Relaxed structures from a DFT study of Cu on Mo's site in free-standing monolayer 2H-MoS2

They can include metastable forms and reference structures, such as a clean host or a free molecule. Learned potentials proposed many of the starting structures, and made any amorphous part.

A slab (CuMo35S72, net moment 5 μB), relaxed in rev-vdW-DF2:
108
Lattice="19.0201 0 0 -9.5101 16.4719 0 0 0 19" pbc="T T F"
S 3.17 1.831 7.936
S 6.344 1.831 7.93
S 9.511 1.831 7.93
S 12.677 1.83 7.932
S 15.851 1.829 7.94
S -1.586 4.601 7.921
S 1.585 4.601 7.92
S 4.757 4.579 7.929
S 7.926 4.576 7.93
S 11.095 4.576 7.932
S 14.263 4.578 7.932
S -3.171 7.326 7.93
S 0 7.332 7.929
S 3.171 7.327 7.929
S 6.34 7.321 7.929
S 9.51 7.32 7.931
S 12.679 7.321 7.93
S -4.751 10.063 7.929
S -1.583 10.067 7.929
S 1.583 10.068 7.929
S 4.751 10.063 7.93
S 7.923 10.063 7.931
S 11.096 10.063 7.931
S -6.319 12.798 7.921
S -3.16 12.806 7.929
S 0 12.81 7.929
S 3.16 12.807 7.931
S 6.319 12.799 7.923
S 9.509 12.812 7.938
S -4.732 15.545 7.92
S 4.732 15.545 7.923
S -1.58 15.555 7.93
S 1.58 15.555 7.931
S -0.002 1.857 7.958
S -7.902 15.543 7.956
S 7.9 15.545 7.959
Mo 9.51 0 9.499
Cu 19.016 0.002 9.502
Mo 4.76 2.749 9.498
Mo 7.927 2.745 9.498
Mo 11.093 2.745 9.5
Mo 14.259 2.748 9.501
Mo -1.605 2.797 9.5
Mo 1.605 2.797 9.498
Mo -3.172 5.5 9.499
Mo 0 5.505 9.499
Mo 3.172 5.5 9.498
Mo 6.341 5.492 9.497
Mo 9.51 5.491 9.498
Mo 12.679 5.493 9.499
Mo -4.756 8.236 9.499
Mo -1.586 8.241 9.499
Mo 1.586 8.241 9.498
Mo 4.755 8.236 9.498
Mo 7.924 8.235 9.498
Mo 11.096 8.234 9.499
Mo -6.333 10.975 9.498
Mo -3.166 10.978 9.498
Mo 0 10.981 9.499
Mo 3.166 10.978 9.5
Mo 6.333 10.975 9.5
Mo 9.51 10.975 9.499
Mo -7.891 13.684 9.499
Mo -4.743 13.719 9.498
Mo -1.58 13.725 9.499
Mo 1.58 13.725 9.5
Mo 4.742 13.72 9.501
Mo 7.891 13.685 9.501
Mo -6.286 16.464 9.498
Mo -3.161 16.469 9.498
Mo 3.161 16.469 9.501
Mo 6.285 16.463 9.502
S 0 1.859 11.042
S -7.9 15.543 11.042
S 7.901 15.544 11.044
S 3.17 1.831 11.059
S 6.343 1.831 11.066
S 9.509 1.831 11.068
S 12.676 1.831 11.069
S 15.851 1.831 11.063
S -1.586 4.602 11.078
S 1.586 4.601 11.076
S 4.757 4.579 11.066
S 7.925 4.576 11.066
S 11.094 4.576 11.067
S 14.263 4.579 11.068
S -3.171 7.326 11.068
S 0 7.332 11.068
S 3.171 7.326 11.067
S 6.34 7.32 11.066
S 9.51 7.32 11.066
S 12.679 7.321 11.067
S -4.751 10.063 11.068
S -1.584 10.067 11.068
S 1.583 10.067 11.069
S 4.751 10.062 11.068
S 7.923 10.062 11.067
S 11.097 10.063 11.067
S -6.318 12.798 11.077
S -3.161 12.806 11.068
S -0.001 12.809 11.069
S 3.16 12.806 11.069
S 6.318 12.798 11.079
S 9.511 12.811 11.062
S -4.733 15.545 11.076
S 4.732 15.545 11.08
S -1.58 15.555 11.068
S 1.579 15.555 11.069

A slab (CuMo35S72, charge -1, net moment 4 μB), relaxed in rev-vdW-DF2:
108
Lattice="19.0201 0 0 -9.5101 16.4719 0 0 0 19" pbc="T T F"
S 7.768 15.467 7.806
S 12.68 1.831 7.937
S 15.882 1.84 7.94
S 11.096 4.577 7.947
S 14.273 4.579 7.945
S 9.512 7.321 7.947
S 12.683 7.323 7.945
S 4.739 10.051 7.941
S 7.925 10.065 7.937
S 11.103 10.072 7.945
S 3.138 12.793 7.93
S 6.291 12.768 7.904
S 9.534 12.834 7.939
S 4.692 15.536 7.904
S 1.564 15.55 7.942
S 3.158 1.824 8.027
S 6.333 1.831 7.981
S 9.505 1.83 7.955
S -1.569 4.598 7.961
S 1.588 4.578 7.987
S 4.752 4.569 7.981
S 7.922 4.574 7.961
S -3.165 7.327 7.95
S 0.003 7.325 7.963
S 3.166 7.317 7.963
S 6.338 7.316 7.955
S -4.747 10.067 7.95
S -1.585 10.066 7.953
S 1.575 10.059 7.95
S -6.313 12.814 7.961
S -3.165 12.812 7.963
S -0.011 12.806 7.95
S -4.751 15.558 7.987
S -1.59 15.556 7.963
S 0.001 1.805 8.071
S -7.946 15.57 8.071
Mo 7.873 13.709 9.434
Mo 6.298 16.436 9.434
Mo 7.931 2.746 9.532
Mo 11.099 2.744 9.513
Mo 14.27 2.741 9.502
Mo -1.592 2.805 9.549
Mo -3.168 5.504 9.521
Mo 0.002 5.512 9.545
Mo 3.174 5.506 9.546
Mo 6.344 5.495 9.532
Mo 9.514 5.493 9.518
Mo 12.685 5.492 9.512
Mo -4.753 8.237 9.516
Mo -1.585 8.243 9.524
Mo 1.584 8.242 9.529
Mo 4.753 8.237 9.522
Mo 7.927 8.24 9.512
Mo 11.098 8.24 9.512
Mo -6.328 10.976 9.521
Mo -3.164 10.978 9.525
Mo -0.003 10.979 9.521
Mo 3.159 10.976 9.512
Mo 6.323 10.968 9.501
Mo 9.508 10.988 9.502
Mo -7.877 13.691 9.549
Mo -4.736 13.718 9.545
Mo -1.58 13.723 9.529
Mo 1.574 13.72 9.512
Mo 4.726 13.71 9.481
Mo -3.155 16.468 9.546
Mo 0 16.469 9.522
Mo 3.15 16.464 9.501
Mo 1.603 2.8 9.595
Mo 4.763 2.75 9.563
Mo -6.284 16.46 9.595
Cu 0.303 0.175 9.762
S 7.951 15.572 10.943
S 15.854 1.786 11.049
S 6.326 12.816 11.045
S 9.474 12.837 11.049
S 4.752 15.542 11.045
S 3.188 1.841 11.146
S 6.361 1.832 11.114
S 9.524 1.83 11.089
S 12.689 1.823 11.072
S -1.598 4.618 11.116
S 1.594 4.632 11.137
S 4.767 4.593 11.114
S 7.937 4.582 11.094
S 11.103 4.575 11.08
S 14.266 4.566 11.077
S -3.175 7.329 11.089
S -0.003 7.344 11.103
S 3.174 7.341 11.102
S 6.347 7.333 11.089
S 9.514 7.328 11.08
S 12.68 7.321 11.08
S -4.751 10.058 11.089
S -1.583 10.067 11.094
S 1.583 10.073 11.091
S 4.75 10.071 11.082
S 7.924 10.077 11.071
S 11.087 10.072 11.077
S -6.31 12.779 11.116
S -3.152 12.798 11.103
S 0.005 12.807 11.091
S 3.164 12.808 11.073
S -4.702 15.536 11.137
S 1.587 15.55 11.082
S -1.566 15.55 11.102
S -0.007 1.958 11.194
S -7.818 15.487 11.193

A slab (CuMo35S72, charge -2, net moment 1 μB), relaxed in r2SCAN+rVV10:
108
Lattice="19.0338 0 0 -9.5169 16.4837 0 0 0 19" pbc="T T F"
S 7.785 15.483 7.813
S 12.684 1.83 7.944
S 15.888 1.846 7.942
S 4.739 10.057 7.947
S 7.927 10.069 7.944
S 3.139 12.801 7.935
S 6.295 12.774 7.905
S 9.543 12.834 7.941
S 4.693 15.547 7.905
S 1.562 15.559 7.948
S 6.33 1.829 7.996
S 9.508 1.83 7.966
S -1.574 4.61 7.969
S 1.587 4.593 7.998
S 4.75 4.567 7.996
S 7.923 4.574 7.974
S 11.102 4.579 7.957
S 14.283 4.584 7.954
S -3.167 7.336 7.958
S 0.002 7.336 7.973
S 3.167 7.325 7.973
S 6.339 7.318 7.966
S 9.517 7.325 7.957
S 12.693 7.328 7.955
S -4.747 10.073 7.958
S -1.585 10.074 7.961
S 1.575 10.068 7.958
S 11.112 10.076 7.954
S -6.312 12.816 7.969
S -3.164 12.818 7.973
S -0.011 12.814 7.958
S -4.746 15.561 7.998
S -1.59 15.564 7.973
S 0.001 1.815 8.101
S 3.148 1.817 8.054
S -7.947 15.578 8.101
Mo 7.884 13.719 9.419
Mo 6.307 16.448 9.419
Mo 7.933 2.745 9.533
Mo 11.105 2.745 9.509
Mo 14.277 2.74 9.494
Mo -1.616 2.819 9.545
Mo -3.17 5.515 9.517
Mo 0.001 5.526 9.545
Mo 3.174 5.516 9.547
Mo 6.344 5.497 9.533
Mo 9.519 5.495 9.516
Mo 12.693 5.495 9.508
Mo -4.754 8.244 9.513
Mo 4.754 8.245 9.519
Mo 7.929 8.244 9.509
Mo 11.106 8.244 9.508
Mo -1.587 8.252 9.522
Mo 1.584 8.253 9.527
Mo -6.326 10.98 9.517
Mo -3.164 10.983 9.522
Mo -0.002 10.988 9.518
Mo 3.16 10.984 9.506
Mo 6.322 10.976 9.492
Mo 9.511 10.993 9.494
Mo -7.887 13.674 9.545
Mo -4.732 13.721 9.545
Mo -1.578 13.729 9.527
Mo 1.576 13.728 9.506
Mo 4.728 13.719 9.47
Mo -3.153 16.474 9.547
Mo 0 16.478 9.52
Mo 3.151 16.471 9.493
Mo 4.761 2.748 9.567
Mo 1.589 2.827 9.602
Mo -6.275 16.446 9.602
Cu 0.417 0.242 9.746
S 7.992 15.603 10.871
S 15.861 1.782 11.029
S 6.334 12.829 11.021
S 9.474 12.842 11.03
S 4.76 15.554 11.021
S 3.178 1.835 11.132
S 6.362 1.829 11.103
S 9.531 1.829 11.074
S 12.697 1.821 11.052
S -1.604 4.627 11.103
S 4.765 4.594 11.103
S 7.94 4.584 11.08
S 11.11 4.577 11.064
S 14.277 4.567 11.059
S 1.591 4.653 11.129
S -3.177 7.337 11.075
S 6.349 7.339 11.074
S 9.519 7.333 11.064
S 12.689 7.325 11.064
S -0.004 7.356 11.089
S 3.175 7.352 11.089
S -4.752 10.063 11.075
S -1.583 10.075 11.08
S 1.585 10.084 11.076
S 4.753 10.082 11.065
S 7.925 10.084 11.052
S 11.094 10.079 11.058
S -6.314 12.781 11.102
S -3.149 12.802 11.089
S 0.008 12.815 11.076
S 3.17 12.819 11.054
S -4.693 15.535 11.129
S -1.562 15.557 11.089
S 1.591 15.558 11.065
S -0.008 1.978 11.187
S -7.81 15.488 11.185

A slab (CuMo35S72, charge -2, net moment 3 μB), relaxed in rev-vdW-DF2:
108
Lattice="19.0201 0 0 -9.5101 16.4719 0 0 0 19" pbc="T T F"
S 7.791 15.475 7.783
S 9.499 1.827 7.94
S 12.677 1.828 7.916
S 15.882 1.85 7.917
S -1.57 4.607 7.948
S 7.915 4.568 7.949
S 11.094 4.574 7.931
S 14.274 4.581 7.928
S -3.164 7.33 7.932
S 0.002 7.33 7.948
S 3.164 7.319 7.948
S 6.332 7.31 7.94
S 9.51 7.317 7.93
S 12.685 7.321 7.929
S -4.745 10.067 7.932
S -1.585 10.068 7.935
S 1.574 10.061 7.931
S 4.737 10.051 7.919
S 7.92 10.058 7.916
S 11.106 10.066 7.928
S -6.313 12.81 7.948
S -3.166 12.811 7.949
S -0.011 12.806 7.931
S 3.14 12.794 7.906
S 6.299 12.77 7.875
S 9.542 12.815 7.91
S 1.564 15.549 7.92
S 4.699 15.538 7.875
S -1.593 15.553 7.948
S 3.137 1.813 8.045
S 6.319 1.827 7.975
S 1.584 4.585 7.979
S 4.742 4.56 7.975
S -4.756 15.553 7.979
S 0 1.811 8.091
S -7.969 15.571 8.101
Mo 7.894 13.702 9.404
Mo 6.312 16.44 9.402
Mo 7.926 2.741 9.52
Mo 11.097 2.741 9.494
Mo 14.267 2.737 9.48
Mo -1.614 2.817 9.537
Mo -3.168 5.511 9.505
Mo 0.001 5.524 9.537
Mo 3.17 5.514 9.537
Mo 6.338 5.491 9.52
Mo 9.511 5.489 9.501
Mo 12.684 5.49 9.494
Mo -4.751 8.238 9.499
Mo -1.586 8.248 9.508
Mo 1.583 8.249 9.513
Mo 4.75 8.241 9.504
Mo 7.923 8.236 9.493
Mo 11.098 8.235 9.494
Mo -6.322 10.973 9.504
Mo -3.163 10.976 9.508
Mo -0.002 10.981 9.503
Mo 3.16 10.978 9.489
Mo 6.32 10.97 9.476
Mo 9.504 10.979 9.479
Mo -4.733 13.712 9.536
Mo -1.578 13.719 9.513
Mo 1.577 13.719 9.489
Mo 4.731 13.711 9.452
Mo 11.127 13.659 9.534
Mo -3.154 16.461 9.536
Mo 0.001 16.465 9.504
Mo 3.153 16.459 9.477
Mo 4.754 2.745 9.562
Mo 1.587 2.829 9.607
Mo -6.278 16.433 9.606
Cu 0.398 0.249 9.778
S 8.014 15.601 10.864
S 12.689 1.818 11.049
S 15.85 1.781 11.028
S 7.918 10.074 11.048
S 3.172 12.812 11.048
S 6.336 12.824 11.015
S 9.467 12.821 11.031
S 4.767 15.543 11.015
S 3.176 1.834 11.144
S 6.358 1.826 11.105
S 9.524 1.825 11.072
S -1.604 4.625 11.105
S 4.761 4.593 11.105
S 7.934 4.579 11.078
S 11.102 4.572 11.061
S 14.266 4.563 11.057
S 1.591 4.66 11.137
S -3.175 7.332 11.073
S 6.343 7.334 11.071
S 9.511 7.325 11.061
S 12.68 7.319 11.061
S -0.005 7.356 11.09
S 3.174 7.351 11.088
S -4.749 10.056 11.073
S -1.581 10.07 11.077
S 1.586 10.08 11.072
S 4.751 10.078 11.061
S 11.085 10.068 11.057
S -6.316 12.773 11.104
S -3.147 12.792 11.088
S 0.01 12.807 11.072
S -4.688 15.522 11.136
S -1.56 15.545 11.087
S 1.594 15.547 11.061
S -0.012 2.013 11.217
S -7.794 15.462 11.209
